Relaxed structures from a DFT study of an adlayer of acac on Ni/Si-terminated NiSi(010) (axes b < a < c)

They can include metastable forms and reference structures, such as a clean host or a free molecule. Learned potentials proposed many of the starting structures, and made any amorphous part.

A slab (40 C, 56 H, 60 Ni, 16 O and 60 Si atoms), relaxed in rev-vdW-DF2 with the first 48 atoms held:
232
Lattice="15.2252 0 0 -4.7476 11.3801 0 0 0 27.5" pbc="T T F"
Ni 6.304 1.151 6
Ni 13.917 1.151 6
Ni 0.941 2.584 6
Ni 8.554 2.584 6
Si 3.21 2.788 6
Si 10.822 2.788 6
Si -1.292 3.429 6
Si 6.32 3.429 6
Ni 2.184 4.944 6
Ni 9.797 4.944 6
Ni 4.434 6.378 6
Ni 12.046 6.378 6
Si -0.91 6.582 6
Si 6.702 6.582 6
Si 2.2 7.222 6
Si 9.813 7.222 6
Ni -1.936 8.738 6
Ni 5.677 8.738 6
Ni 0.314 10.171 6
Ni 7.926 10.171 6
Si 2.582 10.375 6
Si 10.195 10.375 6
Si -1.92 11.015 6
Si 5.693 11.015 6
Si 4.785 0.365 7.682
Si 12.397 0.365 7.682
Si 0.283 1.005 7.682
Si 7.895 1.005 7.682
Ni 2.552 1.209 7.682
Ni 10.164 1.209 7.682
Ni 4.801 2.643 7.682
Ni 12.414 2.643 7.682
Si 0.665 4.158 7.682
Si 8.277 4.158 7.682
Si 3.775 4.798 7.682
Si 11.388 4.798 7.682
Ni -1.569 5.003 7.682
Ni 6.044 5.003 7.682
Ni 0.681 6.436 7.682
Ni 8.294 6.436 7.682
Si 4.157 7.952 7.682
Si 11.77 7.952 7.682
Si -0.345 8.592 7.682
Si 7.268 8.592 7.682
Ni 1.924 8.796 7.682
Ni 9.537 8.796 7.682
Ni -3.439 10.229 7.682
Ni 4.174 10.229 7.682
Ni 8.585 2.581 9.342
Ni -1.937 8.735 9.342
Si 10.18 10.351 9.339
Si 5.758 10.947 9.257
Si -1.889 11.001 9.315
Ni 6.283 1.13 9.372
Ni 13.887 1.142 9.364
Ni 0.942 2.59 9.364
Si 3.228 2.816 9.357
Si 10.893 2.796 9.374
Si -1.339 3.421 9.386
Si 6.285 3.416 9.356
Ni 9.795 4.944 9.36
Ni 2.162 4.976 9.375
Ni 4.417 6.395 9.359
Ni 12.056 6.377 9.383
Si -0.89 6.579 9.423
Si 6.684 6.577 9.361
Si 9.785 7.214 9.361
Ni 5.671 8.707 9.365
Ni 0.301 10.133 9.37
Ni 7.93 10.143 9.38
Si 2.552 10.319 9.356
Si 2.111 7.263 9.452
Ni 10.289 1.155 10.824
Si 0.357 0.932 10.903
Si 8.012 0.914 10.87
Si 8.176 4.215 10.905
Si 11.428 4.699 10.947
Si 4.704 0.363 11.008
Ni 2.618 1.219 10.959
Si 0.601 4.213 10.981
Si 3.812 4.8 10.96
Si 4.102 7.984 11.031
Si 11.75 8.012 11.002
Ni 9.527 8.771 11.042
Ni 4.231 10.231 10.957
Ni -3.407 10.252 10.99
Ni 4.8 2.691 11.123
Ni -1.574 4.955 11.147
Ni 6.05 4.989 11.134
Ni 8.198 6.49 11.098
Si -0.379 8.648 11.121
Si 7.253 8.65 11.133
Si 12.505 0.326 11.157
Ni 1.939 8.821 11.24
Ni 12.396 2.606 11.319
Ni 0.566 6.533 11.262
Ni 8.603 2.551 12.244
Ni 6.333 1.091 12.285
Ni 9.721 4.889 12.337
Ni 1.037 2.543 12.415
Ni 2.127 5 12.37
Ni 11.879 6.321 12.391
Ni 4.264 6.378 12.527
Si 5.835 10.96 12.494
Ni 14.146 1.002 12.582
Si 9.792 7.13 12.612
Ni -2.028 8.686 12.646
Ni 5.573 8.72 12.644
Ni 0.273 10.27 12.64
Si 3.198 3.045 12.691
Si 6.535 3.245 12.671
Si -1.091 3.304 12.688
Si 6.529 6.666 12.663
Si 10.247 10.241 12.677
Si 2.711 10.59 12.679
Si -1.978 11.025 12.694
Si -1.159 6.535 12.796
Ni 7.951 10.124 12.771
Si 10.771 2.972 12.939
Si 2.161 7.213 12.892
H 4.925 5.005 13.6
O 9.652 1.886 13.836
O 0.691 1.289 13.866
C 9.867 0.464 14.058
O 9.271 7.827 14.096
C 1.547 0.223 14.206
O 11.606 3.851 14.25
H -0.238 8.833 14.158
C 3.786 11.033 14.339
O 3.644 3.17 14.414
O -1.152 3.312 14.384
O 6.752 3.429 14.399
O 6.695 6.461 14.436
H 0.976 10.186 14.402
O -1.03 6.146 14.497
O 4.85 8.884 14.534
C -4.176 10.41 14.455
H 1.089 4.409 14.607
O 1.993 7.499 14.608
O -2.657 8.585 14.562
C 4.741 5.206 14.675
H 5.441 1.19 14.903
H 9.124 5.291 14.883
C 0.428 9.327 14.894
O 8.138 10.085 14.903
H 7.887 0.273 14.982
H 11.673 0.995 15.095
C -3.491 9.315 15.144
C 4.225 9.819 15.084
H 10.266 10.833 15.1
C 4.086 4.105 15.233
C 5.721 6.038 15.222
C 10.748 0.429 15.28
H 2.922 1.451 15.33
C 9.093 7.374 15.319
H 10.647 6.009 15.418
C 1.374 8.332 15.444
C 2.299 0.569 15.482
C 6.736 2.739 15.541
C -0.416 3.171 15.492
C 11.747 4.089 15.511
H 6.296 10.794 15.513
C 0.842 3.959 15.582
C -1.665 6.003 15.646
C 9.563 6.014 15.599
C 6.05 1.567 15.734
H -0.174 9.801 15.672
H -1.779 11.139 15.794
H 1.656 3.297 15.879
H 10.071 2.876 16.015
C 12.577 5.099 16.04
C 8.227 9.558 16.043
H 10.22 0.861 16.144
H 13.364 1.844 16.177
H 7.862 4.392 16.235
H 1.579 0.77 16.296
H 0.783 4.771 16.319
C 8.595 8.205 16.282
H -1.052 7.893 16.424
C -0.951 2.372 16.467
C 10.925 3.338 16.512
C 7.489 3.448 16.628
H 9.37 5.722 16.637
C 5.805 6.483 16.64
H 6.046 7.554 16.637
C -3.635 9.14 16.636
C 4.044 9.779 16.574
C 3.955 3.781 16.684
H 3.777 2.709 16.82
C -1.134 6.855 16.756
C 1.504 8.308 16.815
H 11.449 8.081 16.892
H 3.079 10.198 16.876
C 5.878 0.853 16.991
H 11.532 2.557 16.999
H 8.34 2.855 16.981
H -0.124 6.518 17.024
H 4.15 8.758 16.95
H 10.772 9.738 17.049
H 4.826 10.409 17.027
O 4.953 0.029 17.114
H 12.74 0.069 17.123
H 3.133 4.366 17.119
H 12.405 5.182 17.115
H -2.694 9.473 17.104
H 4.851 4.075 17.241
H 6.63 5.98 17.167
H 4.859 6.311 17.165
H 10.585 4.007 17.314
O 2.728 6.335 17.282
H 8.555 7.833 17.306
H 0.96 9.108 17.321
C 7.949 10.371 17.291
H 6.857 3.647 17.503
H -1.765 6.809 17.65
C 2.17 7.376 17.672
H 6.95 10.117 17.688
H 7.849 1.13 17.945
C -0.627 2.252 17.872
H 1.538 2.442 17.964
H 8.666 10.124 18.087
C 6.785 1.036 18.201
H 0.671 3.934 18.349
C 0.641 2.839 18.462
O 13.8 1.668 18.629
H 6.498 1.934 18.771
H 6.637 0.167 18.853
C 2.176 7.715 19.155
H 3.021 8.394 19.366
H 0.674 2.587 19.528
H 1.259 8.232 19.471
H 2.32 6.801 19.745

A slab (40 C, 56 H, 60 Ni, 16 O and 60 Si atoms), relaxed in rev-vdW-DF2 with the first 48 atoms held:
232
Lattice="15.2252 0 0 -4.7476 11.3801 0 0 0 27.5" pbc="T T F"
Ni 6.304 1.151 6
Ni 13.917 1.151 6
Ni 0.941 2.584 6
Ni 8.554 2.584 6
Si 3.21 2.788 6
Si 10.822 2.788 6
Si -1.292 3.429 6
Si 6.32 3.429 6
Ni 2.184 4.944 6
Ni 9.797 4.944 6
Ni 4.434 6.378 6
Ni 12.046 6.378 6
Si -0.91 6.582 6
Si 6.702 6.582 6
Si 2.2 7.222 6
Si 9.813 7.222 6
Ni -1.936 8.738 6
Ni 5.677 8.738 6
Ni 0.314 10.171 6
Ni 7.926 10.171 6
Si 2.582 10.375 6
Si 10.195 10.375 6
Si -1.92 11.015 6
Si 5.693 11.015 6
Si 4.785 0.365 7.682
Si 12.397 0.365 7.682
Si 0.283 1.005 7.682
Si 7.895 1.005 7.682
Ni 2.552 1.209 7.682
Ni 10.164 1.209 7.682
Ni 4.801 2.643 7.682
Ni 12.414 2.643 7.682
Si 0.665 4.158 7.682
Si 8.277 4.158 7.682
Si 3.775 4.798 7.682
Si 11.388 4.798 7.682
Ni -1.569 5.003 7.682
Ni 6.044 5.003 7.682
Ni 0.681 6.436 7.682
Ni 8.294 6.436 7.682
Si 4.157 7.952 7.682
Si 11.77 7.952 7.682
Si -0.345 8.592 7.682
Si 7.268 8.592 7.682
Ni 1.924 8.796 7.682
Ni 9.537 8.796 7.682
Ni -3.439 10.229 7.682
Ni 4.174 10.229 7.682
Si -1.866 10.937 9.241
Si 5.747 10.937 9.241
Ni 6.281 1.145 9.347
Ni 13.894 1.145 9.347
Ni 0.945 2.597 9.345
Ni 8.557 2.597 9.345
Si 2.555 10.318 9.349
Si 10.167 10.318 9.35
Si 3.256 2.847 9.397
Si 10.869 2.847 9.397
Si -1.362 3.425 9.387
Si 6.251 3.425 9.387
Ni 2.17 4.986 9.37
Ni 9.783 4.987 9.37
Ni 4.446 6.378 9.355
Ni 12.059 6.378 9.355
Si -0.885 6.56 9.403
Si 6.727 6.56 9.403
Si 2.148 7.26 9.427
Si 9.76 7.26 9.428
Ni -1.929 8.695 9.353
Ni 5.684 8.695 9.353
Ni 0.312 10.131 9.385
Ni 7.925 10.131 9.385
Ni 2.602 1.165 10.765
Ni 10.214 1.165 10.765
Si 0.344 0.919 10.873
Si 7.957 0.919 10.873
Si 0.596 4.229 10.936
Si 8.209 4.229 10.936
Ni -3.387 10.231 10.937
Ni 4.225 10.231 10.937
Si 4.749 0.453 10.981
Si 12.362 0.453 10.981
Si 3.781 4.809 10.988
Si 11.393 4.809 10.988
Si 4.138 7.962 11.012
Si 11.751 7.962 11.012
Ni -1.575 4.985 11.136
Ni 6.037 4.985 11.136
Si -0.338 8.597 11.107
Si 7.274 8.597 11.106
Ni 0.626 6.499 11.215
Ni 8.239 6.499 11.215
Ni 1.998 8.769 11.215
Ni 9.611 8.769 11.215
Ni 4.652 2.721 11.4
Ni 12.265 2.721 11.401
Ni 8.611 2.532 12.25
Ni 0.998 2.532 12.25
Ni 6.332 1.121 12.371
Ni 13.944 1.121 12.371
Ni 2.125 4.888 12.447
Ni 9.738 4.888 12.447
Ni 4.272 6.356 12.531
Ni 11.885 6.356 12.531
Ni 0.422 10.235 12.473
Ni 8.035 10.235 12.473
Si -1.745 10.935 12.451
Si 5.867 10.935 12.451
Si -1.064 3.309 12.633
Si 6.549 3.31 12.633
Ni -2.035 8.705 12.604
Ni 5.577 8.705 12.603
Si -1.082 6.653 12.723
Si 6.53 6.653 12.723
Si 2.736 10.582 12.655
Si 10.348 10.582 12.656
Si 2.163 7.141 12.896
Si 9.776 7.141 12.896
Si 3.144 3.011 13.164
Si 10.756 3.011 13.164
O 2.018 1.776 13.765
O 9.63 1.776 13.765
H 4.857 5.075 13.831
H 12.47 5.075 13.832
C 2.277 0.379 14.041
C 9.889 0.379 14.041
O -0.635 3.811 14.225
O 6.978 3.812 14.224
H 1.135 9.9 14.301
H 8.748 9.899 14.301
C -3.812 10.981 14.319
C 3.8 10.981 14.319
O -0.915 6.606 14.513
O 6.697 6.607 14.513
O -2.777 8.832 14.487
O 4.835 8.832 14.487
O 1.941 7.369 14.617
O 9.554 7.368 14.618
H -0.4 9.016 14.59
H 7.213 9.014 14.587
O 3.663 3.246 14.853
O 11.276 3.246 14.853
C 4.854 5.234 14.925
C 12.467 5.234 14.926
H 0.298 0.236 14.954
H 7.911 0.236 14.954
C -3.448 9.738 15.038
C 4.165 9.738 15.037
H 4.147 0.803 15.055
H 11.759 0.803 15.054
H 5.927 1.665 15.053
H 13.537 1.665 15.051
C 0.551 9.318 15.056
C 8.163 9.316 15.055
C 3.165 0.369 15.275
C 10.778 0.369 15.274
C -0.316 3.215 15.374
C 7.298 3.217 15.374
C -1.796 6.136 15.368
C 5.815 6.137 15.367
C 1.302 8.124 15.508
C 8.914 8.123 15.508
C 4.273 4.154 15.577
C 11.885 4.154 15.578
H 1 4.886 15.586
H 8.613 4.889 15.584
H -1.411 10.739 15.648
H 6.202 10.738 15.647
C 6.669 2.062 15.756
C 14.279 2.06 15.755
H 0.374 10.005 15.888
H 7.984 10.003 15.887
H 2.7 0.966 16.078
H 10.313 0.966 16.078
C 0.737 3.968 16.126
C 8.351 3.971 16.125
H 1.645 3.354 16.209
H 9.259 3.358 16.209
C -3.763 9.607 16.496
C 3.851 9.608 16.496
C -1.67 6.601 16.777
C 5.941 6.602 16.777
H -1.434 7.673 16.774
H 6.176 7.673 16.773
H 3.895 8.56 16.811
H 11.507 8.56 16.811
H 2.885 10.057 16.756
H 10.496 10.056 16.756
C 1.272 7.889 16.865
C 8.884 7.888 16.865
C 6.758 1.321 16.994
C 14.367 1.319 16.993
C 4.359 3.779 17.023
C 11.97 3.78 17.023
H -2.992 10.179 17.046
H 4.622 10.179 17.045
H 4.339 2.686 17.11
H 11.948 2.687 17.111
H 0.424 4.227 17.147
H 8.038 4.231 17.145
O 5.989 0.359 17.191
O 13.597 0.357 17.189
O 2.793 6.118 17.25
H -0.83 6.096 17.279
H 6.781 6.096 17.279
O 10.41 6.123 17.255
H -2.602 6.423 17.324
H 5.009 6.423 17.323
H 0.678 8.616 17.423
H 8.287 8.614 17.422
H 5.267 4.167 17.498
H 12.878 4.167 17.499
H 3.501 4.215 17.556
H 11.113 4.218 17.556
H 1.164 1.767 17.692
H 8.782 1.769 17.689
C 1.94 6.914 17.671
C 9.553 6.917 17.673
C 0.139 1.67 18.081
C 7.758 1.673 18.08
H -0.118 2.633 18.552
H 7.502 2.635 18.551
H 0.104 0.886 18.846
H 7.724 0.888 18.845
C 1.6 6.934 19.156
C 9.207 6.937 19.157
H 8.121 7.007 19.324
H 0.524 7.077 19.334
H 1.942 6.004 19.627
H 9.606 6.04 19.644
H 2.12 7.78 19.637
H 9.659 7.826 19.628

A slab (40 C, 56 H, 60 Ni, 16 O and 60 Si atoms), relaxed in rev-vdW-DF2 with the first 48 atoms held:
232
Lattice="15.2252 0 0 -4.7476 11.3801 0 0 0 27.5" pbc="T T F"
Ni 6.304 1.151 6
Ni 13.917 1.151 6
Ni 0.941 2.584 6
Ni 8.554 2.584 6
Si 3.21 2.788 6
Si 10.822 2.788 6
Si -1.292 3.429 6
Si 6.32 3.429 6
Ni 2.184 4.944 6
Ni 9.797 4.944 6
Ni 4.434 6.378 6
Ni 12.046 6.378 6
Si -0.91 6.582 6
Si 6.702 6.582 6
Si 2.2 7.222 6
Si 9.813 7.222 6
Ni -1.936 8.738 6
Ni 5.677 8.738 6
Ni 0.314 10.171 6
Ni 7.926 10.171 6
Si 2.582 10.375 6
Si 10.195 10.375 6
Si -1.92 11.015 6
Si 5.693 11.015 6
Si 4.785 0.365 7.682
Si 12.397 0.365 7.682
Si 0.283 1.005 7.682
Si 7.895 1.005 7.682
Ni 2.552 1.209 7.682
Ni 10.164 1.209 7.682
Ni 4.801 2.643 7.682
Ni 12.414 2.643 7.682
Si 0.665 4.158 7.682
Si 8.277 4.158 7.682
Si 3.775 4.798 7.682
Si 11.388 4.798 7.682
Ni -1.569 5.003 7.682
Ni 6.044 5.003 7.682
Ni 0.681 6.436 7.682
Ni 8.294 6.436 7.682
Si 4.157 7.952 7.682
Si 11.77 7.952 7.682
Si -0.345 8.592 7.682
Si 7.268 8.592 7.682
Ni 1.924 8.796 7.682
Ni 9.537 8.796 7.682
Ni -3.439 10.229 7.682
Ni 4.174 10.229 7.682
Si 5.748 10.944 9.244
Ni 6.285 1.154 9.342
Ni 8.576 2.592 9.337
Ni 12.053 6.371 9.343
Ni 5.673 8.705 9.329
Ni 0.322 10.147 9.329
Si 2.561 10.333 9.335
Si -1.905 10.99 9.332
Ni 13.904 1.143 9.382
Ni 0.934 2.589 9.379
Si 3.224 2.803 9.364
Si 10.886 2.836 9.404
Si -1.367 3.423 9.404
Si 6.293 3.432 9.354
Ni 2.167 4.973 9.375
Ni 9.797 4.968 9.365
Ni 4.434 6.375 9.358
Si -0.894 6.561 9.406
Si 6.719 6.561 9.395
Si 9.729 7.236 9.414
Si 2.143 7.256 9.43
Ni -1.933 8.713 9.411
Ni 7.924 10.137 9.383
Si 10.168 10.328 9.355
Ni 10.228 1.161 10.778
Si 0.354 0.907 10.949
Si 7.961 0.923 10.873
Si 8.223 4.225 10.924
Ni 4.216 10.246 10.942
Si 4.798 0.396 10.967
Si 12.384 0.433 11.023
Ni 2.636 1.202 10.983
Si 0.588 4.247 10.959
Si 3.804 4.765 10.973
Si 11.405 4.797 11.001
Si 11.662 7.921 10.988
Si 4.133 7.992 10.978
Si -0.262 8.64 11.048
Ni -3.465 10.203 10.992
Ni 4.798 2.696 11.145
Ni 6.056 4.996 11.111
Si 7.223 8.574 11.072
Ni -1.579 4.986 11.153
Ni 0.611 6.522 11.215
Ni 8.21 6.49 11.235
Ni 9.542 8.736 11.193
Ni 1.999 8.817 11.216
Ni 12.298 2.691 11.409
Ni 8.625 2.526 12.243
Ni 1.037 2.537 12.271
Ni 6.341 1.123 12.375
Ni 2.131 4.947 12.4
Ni 9.739 4.873 12.438
Ni -2.018 8.716 12.374
Si -1.769 10.92 12.439
Ni 13.981 1.045 12.474
Ni 4.233 6.382 12.46
Ni 7.964 10.176 12.483
Si 5.837 10.932 12.465
Si -1.045 3.271 12.646
Si 6.568 3.31 12.6
Ni 11.86 6.371 12.556
Ni 5.554 8.687 12.602
Ni 0.387 10.243 12.58
Si 6.47 6.608 12.736
Si -1.115 6.687 12.72
Si 10.24 10.404 12.737
Si 2.721 10.587 12.684
Si 3.166 2.958 12.754
Si 9.741 7.116 12.907
Si 2.142 7.19 12.893
Si 10.762 2.993 13.149
H 4.773 4.884 13.673
O 9.62 1.772 13.765
H 12.472 5.069 13.8
H 7.685 8.921 13.883
C 9.874 0.374 14.06
H -0.207 9.021 14.095
O -0.676 3.774 14.247
O 7.053 3.778 14.193
O 10.823 9.968 14.287
C 3.789 10.972 14.34
H 1.223 0.966 14.396
O 3.562 2.924 14.499
O 6.517 6.438 14.524
O -0.942 6.637 14.506
O 4.823 8.819 14.481
O 9.495 7.292 14.615
O 1.917 7.489 14.586
H 1.019 10.219 14.732
O 11.266 3.254 14.834
C 4.726 4.939 14.771
H 13.54 1.52 14.857
C 12.444 5.25 14.891
C 7.935 9.127 14.948
H 7.902 0.22 14.983
H 2.79 0.358 15.003
H 5.838 1.672 14.962
C 0.388 9.34 14.98
C 4.162 9.72 15.046
H 11.714 0.864 15.089
H 8.367 10.125 15.111
C 1.704 0.393 15.203
C 10.752 0.39 15.3
C 4.091 3.827 15.318
C 5.648 5.845 15.313
C -3.616 10.394 15.3
C -0.46 3.13 15.4
C 7.284 3.156 15.351
C -1.819 6.138 15.354
C 8.826 8.064 15.473
C 1.204 8.198 15.466
H 6.974 9.081 15.472
C 11.86 4.173 15.553
C 14.153 1.938 15.667
C 6.577 2.032 15.691
H 8.609 4.803 15.685
H -0.323 9.688 15.738
H 6.223 10.773 15.682
H 0.827 4.797 15.77
H 1.577 0.95 16.138
H 10.255 0.969 16.099
H 9.267 3.219 16.127
C 8.358 3.837 16.141
H 11.323 8.549 16.24
C 0.533 3.857 16.253
C -3.417 9.521 16.331
H 1.437 3.24 16.361
C 3.863 9.569 16.505
C 4.007 3.466 16.763
C 5.785 6.172 16.76
C -1.704 6.572 16.768
H -1.407 7.624 16.795
C 1.195 7.952 16.816
C 8.879 7.958 16.84
H 3.936 8.517 16.803
H 2.887 9.989 16.777
O 13.489 0.082 16.905
C 14.128 1.146 16.884
C 6.635 1.232 16.893
H 3.783 2.397 16.869
H 6.272 7.149 16.869
O 5.883 0.244 17
C 11.939 3.827 17.003
H 11.806 2.745 17.121
O 2.646 6.096 17.092
H 4.626 10.15 17.056
H -1.203 11.208 17.13
H 8.089 3.999 17.192
H 3.234 4.084 17.246
O 10.266 6.087 17.194
H 4.804 6.156 17.25
H 4.949 3.684 17.281
H 0.165 4.067 17.266
H 6.439 5.435 17.256
H -0.912 6.011 17.289
H -2.656 6.456 17.297
H 12.895 4.131 17.444
H 0.59 8.651 17.398
H 8.31 8.728 17.366
H 11.149 4.375 17.541
C 1.874 6.94 17.576
C -2.764 9.732 17.618
H 8.623 1.64 17.703
C 9.59 7.018 17.66
C -1.91 10.946 17.93
C 7.581 1.538 18.039
H 0.607 1.93 18.028
H 2.201 0.444 18.116
C -0.432 1.607 18.169
H 7.308 2.485 18.533
O -2.895 8.869 18.501
H -0.979 2.467 18.589
H 7.504 0.727 18.773
H -1.347 10.736 18.847
H 14.756 0.78 18.888
C 1.613 6.963 19.074
C 9.509 7.218 19.159
H 0.538 7.052 19.297
H 10.325 7.905 19.442
H 2.023 6.059 19.541
H 8.556 7.664 19.476
H 2.099 7.847 19.52
H 9.673 6.261 19.672

A slab (60 Ni and 60 Si atoms), relaxed in rev-vdW-DF2 with the first 48 atoms held:
120
Lattice="15.2252 0 0 -4.7476 11.3801 0 0 0 27.5" pbc="T T F"
Ni 6.304 1.151 6
Ni 13.917 1.151 6
Ni 0.941 2.584 6
Ni 8.554 2.584 6
Si 3.21 2.788 6
Si 10.822 2.788 6
Si -1.292 3.429 6
Si 6.32 3.429 6
Ni 2.184 4.944 6
Ni 9.797 4.944 6
Ni 4.434 6.378 6
Ni 12.046 6.378 6
Si -0.91 6.582 6
Si 6.702 6.582 6
Si 2.2 7.222 6
Si 9.813 7.222 6
Ni -1.936 8.738 6
Ni 5.677 8.738 6
Ni 0.314 10.171 6
Ni 7.926 10.171 6
Si 2.582 10.375 6
Si 10.195 10.375 6
Si -1.92 11.015 6
Si 5.693 11.015 6
Si 4.785 0.365 7.682
Si 12.397 0.365 7.682
Si 0.283 1.005 7.682
Si 7.895 1.005 7.682
Ni 2.552 1.209 7.682
Ni 10.164 1.209 7.682
Ni 4.801 2.643 7.682
Ni 12.414 2.643 7.682
Si 0.665 4.158 7.682
Si 8.277 4.158 7.682
Si 3.775 4.798 7.682
Si 11.388 4.798 7.682
Ni -1.569 5.003 7.682
Ni 6.044 5.003 7.682
Ni 0.681 6.436 7.682
Ni 8.294 6.436 7.682
Si 4.157 7.952 7.682
Si 11.77 7.952 7.682
Si -0.345 8.592 7.682
Si 7.268 8.592 7.682
Ni 1.924 8.796 7.682
Ni 9.537 8.796 7.682
Ni -3.439 10.229 7.682
Ni 4.174 10.229 7.682
Si 3.196 2.79 9.347
Si 6.323 3.413 9.348
Si 6.688 6.583 9.348
Si 9.816 7.207 9.347
Si 10.181 10.376 9.348
Si -1.917 11 9.347
Ni 6.299 1.139 9.359
Ni 13.908 1.143 9.359
Ni 0.931 2.579 9.36
Ni 8.548 2.576 9.36
Si 10.813 2.786 9.353
Si -1.294 3.417 9.353
Ni 2.175 4.936 9.36
Ni 9.791 4.933 9.359
Ni 4.424 6.372 9.36
Ni 12.04 6.37 9.36
Si -0.92 6.579 9.354
Si 2.199 7.211 9.353
Ni -1.941 8.726 9.359
Ni 5.668 8.729 9.359
Ni 0.308 10.163 9.36
Ni 7.917 10.166 9.359
Si 2.573 10.373 9.353
Si 5.691 11.004 9.353
Si 4.78 0.375 11.041
Si 12.395 0.374 11.047
Si 0.292 1 11.042
Si 7.904 1.004 11.048
Ni 2.562 1.19 11.017
Ni 10.174 1.189 11.032
Ni 4.781 2.651 11.019
Ni 12.393 2.651 11.033
Si 0.662 4.168 11.047
Si 8.271 4.169 11.042
Si 3.784 4.794 11.043
Si 11.396 4.797 11.048
Ni -1.56 4.982 11.032
Ni 6.053 4.983 11.018
Ni 0.661 6.444 11.033
Ni 8.274 6.445 11.019
Si 4.154 7.961 11.047
Si 11.764 7.962 11.042
Si -0.336 8.591 11.047
Si 7.277 8.588 11.043
Ni 1.934 8.776 11.032
Ni 9.546 8.776 11.018
Ni -3.458 10.238 11.019
Ni 4.154 10.238 11.033
Ni 6.277 1.131 12.581
Ni 13.9 1.118 12.583
Ni 0.924 2.555 12.577
Ni 8.523 2.566 12.579
Ni 2.167 4.912 12.583
Ni 9.768 4.925 12.581
Ni 4.415 6.349 12.578
Ni 12.016 6.36 12.58
Ni -1.963 8.718 12.581
Ni 5.66 8.705 12.583
Ni 7.909 10.143 12.579
Ni 0.284 10.153 12.58
Si 3.173 2.848 12.67
Si 10.77 2.86 12.669
Si -1.215 3.383 12.671
Si 6.384 3.398 12.671
Si 6.665 6.641 12.669
Si -0.962 6.653 12.669
Si 2.276 7.177 12.673
Si 9.877 7.192 12.672
Si 2.532 10.445 12.67
Si 10.158 10.433 12.67
Si -1.855 10.985 12.671
Si 5.77 10.97 12.672
